Relaxed structures from a DFT study of an O vacancy near the interface of amorphous Al2O3 on β-Ga2O3(-201)

They can include metastable forms and reference structures, such as a clean host or a free molecule. Learned potentials proposed many of the starting structures, and made any amorphous part.

A periodic cell (Al48Ga60O161), relaxed in HSE06:
269
Lattice="10.5862 0 0 0.3246 10.5813 0 0 0 25.3893" pbc="T T T"
Al 0.458 9.92 0.046
Ga 5.966 8.678 0.12
Ga 3.675 6.652 0.225
Ga 7.827 0.136 0.417
Ga 9.88 2.228 0.379
Ga 1.686 4.23 0.437
O 3.372 4.851 0.821
O 5.447 6.937 0.777
O 7.602 9.07 1.03
O 0.99 2.665 1.08
O 0.398 5.502 1.083
O 4.762 9.949 1.107
O 9.587 0.454 1.18
O 3.896 1.91 1.247
O 6.209 4.01 1.176
O 8.393 6.124 1.181
O 6.67 1.426 1.282
O 2.612 7.688 1.296
O 10.482 8.481 1.317
O 1.834 10.429 1.336
O 8.797 3.387 1.381
Ga 6.464 5.873 2.011
Ga 4.35 3.753 2.074
Ga 1.033 7.192 2.248
Ga 8.694 8.017 2.18
Ga 3.208 9.283 2.159
Ga 2.038 1.614 2.28
Ga 5.069 0.794 2.411
Ga 7.31 2.872 2.508
Ga 9.399 4.899 2.495
Ga 10.834 10.151 2.66
O 4.937 5.31 3.118
O 7.117 7.359 3.148
O 2.767 3.217 3.166
O 3.316 0.387 3.298
O 5.518 2.518 3.34
O 9.896 6.7 3.264
O 7.674 4.626 3.369
O 2.064 6.029 3.437
O 4.283 8.189 3.424
O 1.474 8.833 3.409
O 0.605 1.102 3.52
O 9.248 9.448 3.454
O 6.455 10.261 3.518
O 10.5 3.873 3.614
O 8.379 1.785 3.651
Ga 3.781 6.49 3.941
Ga 1.626 4.349 4.049
Ga 5.989 8.537 3.999
Ga 7.801 0.129 4.139
Ga 10.043 2.237 4.518
Ga 3.204 0.508 5.145
Ga 9.762 6.882 5.119
Ga 5.377 2.638 5.184
Ga 7.577 4.748 5.209
Ga 1.389 8.942 5.239
O 4.895 0.955 5.724
O 9.278 5.205 5.734
O 0.851 7.275 5.748
O 7.076 3.065 5.762
O 3.066 9.429 5.751
O 1.502 4.495 5.937
O 3.678 6.6 5.864
O 5.866 8.696 5.896
O 7.676 0.252 6
O 2.093 1.713 5.971
O 4.244 3.835 5.954
O 6.431 5.938 5.964
O 8.613 8.037 5.957
O 10.792 10.139 5.988
Ga 0.499 1.141 6.926
Ga 4.864 5.378 6.943
Ga 1.925 6.245 6.949
Ga 4.103 8.344 6.933
Ga 8.021 1.999 7.045
Ga 2.691 3.259 6.956
Ga 10.322 4.216 7.003
Ga 7.056 7.476 6.957
Ga 9.224 9.576 6.966
Ga 6.239 10.455 6.965
O 0.87 2.908 7.949
O 8.74 3.563 7.928
O 9.312 0.831 7.959
O 6.507 1.425 8.026
O 3.11 5.026 7.986
O 0.367 5.691 8.021
O 5.283 7.12 7.975
O 2.528 7.791 7.951
O 7.457 9.226 7.988
O 4.702 9.888 7.973
O 1.526 0.081 8.196
O 3.704 2.197 8.213
O 5.908 4.304 8.211
O 8.101 6.41 8.213
O 10.264 8.541 8.221
Ga 3.225 0.506 8.748
Ga 5.378 2.65 8.8
Ga 7.592 4.748 8.791
Ga 9.778 6.871 8.799
Ga 1.381 8.976 8.758
Ga 9.2 0.918 9.841
Ga 0.785 3.044 9.833
Ga 5.178 7.25 9.843
Ga 2.982 5.153 9.857
Ga 7.35 9.366 9.853
O 0.31 1.358 10.379
O 2.484 3.467 10.382
O 4.677 5.58 10.421
O 6.87 7.683 10.409
O 9.046 9.818 10.39
O 3.123 0.631 10.612
O 8.039 2.115 10.615
O 10.215 4.239 10.614
O 4.016 8.431 10.625
O 1.264 9.092 10.621
O 6.192 10.568 10.617
O 5.291 2.769 10.657
O 7.482 4.886 10.657
O 1.835 6.337 10.672
O 9.675 6.997 10.659
Ga 1.355 0.281 11.614
Ga 6.482 1.527 11.643
Ga 8.667 3.658 11.65
Ga 4.642 9.983 11.622
Ga 3.528 2.412 11.657
Ga 5.697 4.531 11.707
Ga 0.26 5.766 11.68
Ga 7.893 6.637 11.706
Ga 2.459 7.875 11.662
Ga 10.088 8.743 11.659
O 1.976 1.816 12.615
O 4.116 3.966 12.646
O 8.521 8.191 12.645
O 10.701 10.3 12.605
O 4.727 1.176 12.71
O 6.929 3.302 12.73
O 6.321 6.074 12.685
O 2.874 9.614 12.661
O 7.522 0.452 12.831
O 9.713 2.582 12.82
O 1.295 4.68 12.848
O 9.121 5.423 12.762
O 0.684 7.548 12.782
O 5.684 8.915 12.833
O 3.465 6.848 12.952
Ga 9.218 0.906 13.347
Ga 0.818 3.002 13.386
Ga 7.364 9.361 13.415
Ga 2.961 5.154 13.455
Ga 5.163 7.275 13.464
Al 2.794 9.735 14.432
Al 4.668 1.211 14.518
Al 6.892 3.382 14.533
Al 9.146 5.5 14.59
Al 0.562 7.651 14.6
O 4.45 10.154 14.933
O 6.298 1.76 14.99
O 1.298 0.247 15.138
O 8.552 3.88 15.06
O 0.194 5.982 15.11
O 9.089 0.982 15.181
O 0.737 2.905 15.21
O 5.673 4.531 15.207
O 2.163 8.243 15.157
O 2.879 5.041 15.261
O 8.021 6.68 15.311
O 5.35 7.376 15.307
O 7.269 9.496 15.255
O 3.528 2.309 15.359
O 9.987 8.762 15.401
Al 6.444 6.072 15.916
Al 1.855 1.71 16.007
Al 7.307 0.682 16.116
Al 4.064 3.899 16.106
Al 9.647 2.738 16.206
Al 5.568 9.058 16.165
Al 10.501 10.362 16.173
Al 1.371 5.167 16.45
Al 8.461 8.3 16.43
O 7.972 2.274 17.043
Al 2.337 8.323 16.964
O 5.638 0.132 17.052
O 0.111 1.379 17.118
O 10.498 4.175 17.18
O 8.718 10.217 17.238
O 1.504 6.795 17.343
O 6.754 8.087 17.339
O 3.95 9.051 17.252
O 2.669 4.195 17.433
O 6.933 5.255 17.39
O 1.039 9.469 17.45
O 2.603 1.034 17.545
O 5.1 3.524 17.667
O 9.311 7.196 17.706
Al 4.092 0.14 17.915
Al 6.98 3.406 18.079
Al 1.075 0.434 18.288
Al 8.21 5.948 18.36
Al 3.821 4.12 18.733
Al 0.33 7.418 18.697
Al 7.793 0.529 18.829
Al 10.223 4.106 18.913
O 8.471 4.257 18.965
Al 6.63 8.268 19.115
O 6.629 1.915 19.16
O 10.705 5.744 19.557
O 2.108 7.904 19.627
O 4.37 0.442 19.664
O 4.177 5.563 19.673
O 7.483 6.803 19.722
O 4.925 8.341 19.712
O 7.549 9.626 19.71
O 9.14 0.683 19.899
O 0.463 2.874 19.859
O 10.306 8.583 19.925
O 1.162 0.175 19.956
O 3.487 2.939 20.002
Al 3.612 7.177 20.124
Al 5.222 2.066 20.284
Al 1.937 3.062 20.823
Al 1.233 9.105 20.847
Al 4.415 9.713 20.798
Al 10.523 1.272 20.913
Al 9.061 9.601 20.876
O 5.812 3.715 20.979
Al 0.324 5.812 21.309
Al 5.029 5.294 21.35
Al 7.988 6.49 21.397
O 1.666 4.653 21.671
O 9.238 5.23 21.831
O 4.094 6.861 21.805
O 2.916 9.424 21.768
O 8.649 8.024 21.926
O 10.601 10.235 21.922
O 5.41 1.472 21.979
O 1.565 1.822 21.96
O 0.904 7.31 22.008
O 6.408 6.239 22.076
O 5.542 9.32 22.086
O 9.494 2.203 22.247
O 8.147 10.535 22.332
Al 6.162 0.064 22.757
Al 5.616 3.131 22.775
O 4.291 4.403 22.773
Al 5.484 7.645 22.826
Al 8.896 3.732 22.91
Al 9.264 0.64 23.228
Al 2.647 4.753 23.172
O 7.199 3.695 23.503
Al 3.103 9.406 23.561
Al 1.729 1.713 23.685
Al 0.975 7.362 23.739
Al 8.627 8.288 23.674
O 6.916 7.967 23.987
O 3.053 0.529 24.104
O 2.058 3.401 24.149
O 2.195 6.126 24.218
O 9.863 7.036 24.249
O 4.268 8.157 24.187
O 1.528 8.942 24.271
O 0.236 1.015 24.37
O 5.288 2.412 24.419
O 9.759 4.162 24.404
O 9.416 9.718 24.409
O 6.194 10.495 24.51
O 8.265 1.659 24.686
Al 4.488 0.974 25.15
Al 6.837 2.877 25.168
Al 9.582 5.652 25.312

A periodic cell (Al48Ga60O161, charge -1, net moment 1 μB), relaxed in HSE06:
269
Lattice="10.5862 0 0 0.3246 10.5813 0 0 0 25.3893" pbc="T T T"
Al 0.459 9.916 0.045
Ga 5.965 8.678 0.116
Ga 3.676 6.647 0.227
Ga 7.826 0.136 0.41
Ga 9.88 2.223 0.376
Ga 1.687 4.224 0.441
O 3.376 4.846 0.805
O 5.449 6.934 0.76
O 7.607 9.067 1.012
O 0.991 2.655 1.064
O 0.402 5.498 1.068
O 4.763 9.952 1.091
O 9.586 0.452 1.17
O 3.898 1.909 1.238
O 6.209 4.01 1.165
O 8.396 6.12 1.165
O 6.672 1.43 1.263
O 2.609 7.692 1.279
O 10.483 8.48 1.301
O 1.833 10.428 1.325
O 8.789 3.387 1.358
Ga 6.465 5.871 2.004
Ga 4.352 3.752 2.07
Ga 1.034 7.196 2.246
Ga 8.695 8.017 2.175
Ga 3.207 9.282 2.156
Ga 2.036 1.613 2.279
Ga 5.065 0.795 2.411
Ga 7.31 2.871 2.504
Ga 9.398 4.899 2.489
Ga 10.833 10.154 2.659
O 2.762 3.22 3.146
O 4.936 5.31 3.101
O 7.116 7.359 3.129
O 9.897 6.701 3.25
O 3.314 0.386 3.289
O 5.518 2.517 3.329
O 7.674 4.624 3.357
O 2.068 6.027 3.419
O 4.285 8.185 3.405
O 1.474 8.834 3.399
O 9.246 9.45 3.439
O 0.603 1.105 3.506
O 6.457 10.257 3.499
O 8.382 1.778 3.629
O 10.504 3.868 3.59
Ga 3.784 6.487 3.944
Ga 1.626 4.351 4.047
Ga 5.989 8.533 3.999
Ga 7.799 0.129 4.138
Ga 10.042 2.238 4.523
Ga 3.203 0.507 5.144
Ga 9.759 6.881 5.114
Ga 5.376 2.638 5.18
Ga 7.574 4.75 5.203
Ga 1.389 8.94 5.237
O 4.897 0.952 5.712
O 7.079 3.063 5.748
O 9.28 5.201 5.721
O 0.851 7.271 5.737
O 3.068 9.425 5.74
O 4.239 3.836 5.941
O 1.497 4.493 5.93
O 3.674 6.6 5.859
O 8.611 8.04 5.946
O 5.865 8.698 5.89
O 7.676 0.255 5.994
O 2.09 1.711 5.964
O 6.427 5.941 5.951
O 10.792 10.139 5.98
Ga 0.497 1.14 6.925
Ga 4.863 5.377 6.939
Ga 4.101 8.344 6.936
Ga 8.018 2 7.045
Ga 2.689 3.258 6.953
Ga 10.318 4.219 7.004
Ga 1.923 6.246 6.95
Ga 7.055 7.477 6.953
Ga 9.224 9.576 6.963
Ga 6.237 10.456 6.966
O 0.867 2.904 7.945
O 8.739 3.563 7.924
O 9.314 0.831 7.955
O 6.505 1.425 8.025
O 3.107 5.021 7.983
O 0.366 5.691 8.02
O 5.283 7.118 7.973
O 2.526 7.792 7.951
O 7.458 9.227 7.986
O 4.699 9.888 7.973
O 1.522 0.082 8.199
O 3.699 2.198 8.214
O 5.905 4.304 8.209
O 8.098 6.411 8.213
O 10.262 8.544 8.223
Ga 3.222 0.506 8.753
Ga 5.375 2.65 8.803
Ga 7.59 4.748 8.794
Ga 9.776 6.872 8.804
Ga 1.38 8.976 8.764
Ga 9.2 0.916 9.838
Ga 0.784 3.042 9.83
Ga 5.177 7.248 9.842
Ga 2.98 5.152 9.855
Ga 7.349 9.364 9.85
O 0.307 1.359 10.392
O 2.48 3.466 10.395
O 4.675 5.58 10.434
O 6.868 7.683 10.424
O 9.043 9.819 10.403
O 3.12 0.632 10.623
O 8.04 2.111 10.626
O 10.216 4.235 10.626
O 4.016 8.428 10.636
O 1.261 9.093 10.632
O 6.192 10.564 10.629
O 5.288 2.768 10.667
O 7.48 4.886 10.667
O 1.834 6.333 10.684
O 9.673 6.996 10.671
Ga 1.353 0.28 11.62
Ga 6.481 1.525 11.643
Ga 4.641 9.981 11.624
Ga 3.526 2.41 11.663
Ga 8.666 3.655 11.651
Ga 5.696 4.529 11.711
Ga 0.26 5.763 11.682
Ga 7.892 6.635 11.712
Ga 2.458 7.873 11.665
Ga 10.087 8.742 11.665
O 1.978 1.81 12.635
O 10.703 10.297 12.624
O 4.726 1.175 12.723
O 6.929 3.3 12.741
O 4.118 3.961 12.665
O 6.324 6.069 12.707
O 8.524 8.186 12.664
O 2.874 9.613 12.673
O 7.516 0.457 12.849
O 9.707 2.586 12.839
O 9.121 5.421 12.778
O 0.683 7.547 12.794
O 1.289 4.682 12.866
O 5.677 8.918 12.851
O 3.46 6.85 12.969
Ga 9.216 0.906 13.348
Ga 0.817 3.001 13.389
Ga 7.363 9.359 13.415
Ga 2.961 5.153 13.458
Ga 5.162 7.273 13.467
Al 2.793 9.734 14.437
Al 4.668 1.212 14.521
Al 6.889 3.381 14.535
Al 9.145 5.497 14.596
Al 0.561 7.649 14.601
O 6.295 1.763 15.008
O 4.446 10.158 14.952
O 8.546 3.879 15.082
O 0.191 5.982 15.125
O 1.297 0.241 15.154
O 9.087 0.984 15.19
O 0.736 2.903 15.22
O 5.671 4.528 15.22
O 2.161 8.243 15.166
O 2.877 5.04 15.27
O 8.023 6.676 15.326
O 5.348 7.375 15.318
O 7.268 9.495 15.261
O 3.528 2.308 15.371
O 9.988 8.759 15.41
Al 6.442 6.069 15.919
Al 1.856 1.709 16.011
Al 7.31 0.675 16.116
Al 4.062 3.899 16.109
Al 9.648 2.732 16.211
Al 5.569 9.057 16.168
Al 10.502 10.36 16.175
Al 8.462 8.299 16.431
Al 1.37 5.166 16.451
Al 2.338 8.321 16.967
O 5.643 0.127 17.066
O 0.11 1.375 17.127
O 7.977 2.26 17.068
O 10.498 4.173 17.187
O 8.722 10.21 17.24
O 6.757 8.087 17.345
O 3.949 9.048 17.261
O 2.667 4.194 17.441
O 6.927 5.255 17.399
O 1.508 6.793 17.351
O 1.038 9.462 17.459
O 2.602 1.032 17.551
O 5.099 3.521 17.676
O 9.313 7.196 17.712
Al 4.092 0.138 17.917
Al 6.978 3.407 18.086
Al 1.075 0.429 18.29
Al 8.207 5.951 18.362
Al 3.821 4.121 18.737
Al 0.331 7.422 18.696
Al 7.797 0.541 18.82
Al 10.223 4.11 18.917
O 8.471 4.262 18.971
Al 6.633 8.277 19.116
O 6.629 1.919 19.169
O 10.709 5.748 19.559
O 2.11 7.908 19.63
O 4.368 0.446 19.666
O 4.178 5.566 19.673
O 7.483 6.809 19.724
O 4.928 8.345 19.711
O 7.553 9.636 19.707
O 9.146 0.688 19.891
O 0.463 2.879 19.862
O 10.307 8.586 19.925
O 1.166 0.177 19.958
O 3.486 2.942 20.008
Al 3.615 7.181 20.123
Al 5.22 2.07 20.285
Al 1.936 3.067 20.827
Al 4.417 9.716 20.797
Al 10.525 1.274 20.912
Al 1.234 9.106 20.851
Al 9.062 9.608 20.872
O 5.812 3.719 20.977
Al 0.325 5.818 21.31
Al 5.031 5.298 21.35
Al 7.989 6.496 21.397
O 1.667 4.658 21.672
O 9.238 5.234 21.826
O 4.098 6.865 21.802
O 2.919 9.427 21.767
O 8.65 8.03 21.924
O 10.602 10.238 21.918
O 5.409 1.475 21.977
O 1.566 1.824 21.96
O 0.904 7.318 22.005
O 6.41 6.241 22.074
O 5.552 9.323 22.076
O 9.495 2.206 22.238
O 8.15 10.546 22.319
Al 6.167 0.069 22.751
Al 5.617 3.133 22.776
O 4.292 4.406 22.771
Al 5.487 7.651 22.824
Al 8.896 3.732 22.905
Al 9.265 0.644 23.226
Al 2.649 4.755 23.175
O 7.202 3.696 23.498
Al 3.105 9.411 23.561
Al 1.731 1.715 23.686
Al 0.979 7.365 23.738
Al 8.63 8.285 23.675
O 6.918 7.968 23.98
O 3.057 0.533 24.098
O 2.06 3.402 24.145
O 2.201 6.134 24.206
O 9.866 7.034 24.241
O 4.274 8.168 24.176
O 1.529 8.946 24.262
O 0.237 1.014 24.36
O 5.292 2.412 24.414
O 9.765 4.164 24.388
O 9.419 9.717 24.397
O 6.199 10.496 24.499
O 8.269 1.654 24.669
Al 4.494 0.971 25.149
Al 6.842 2.875 25.171
Al 9.586 5.648 25.305
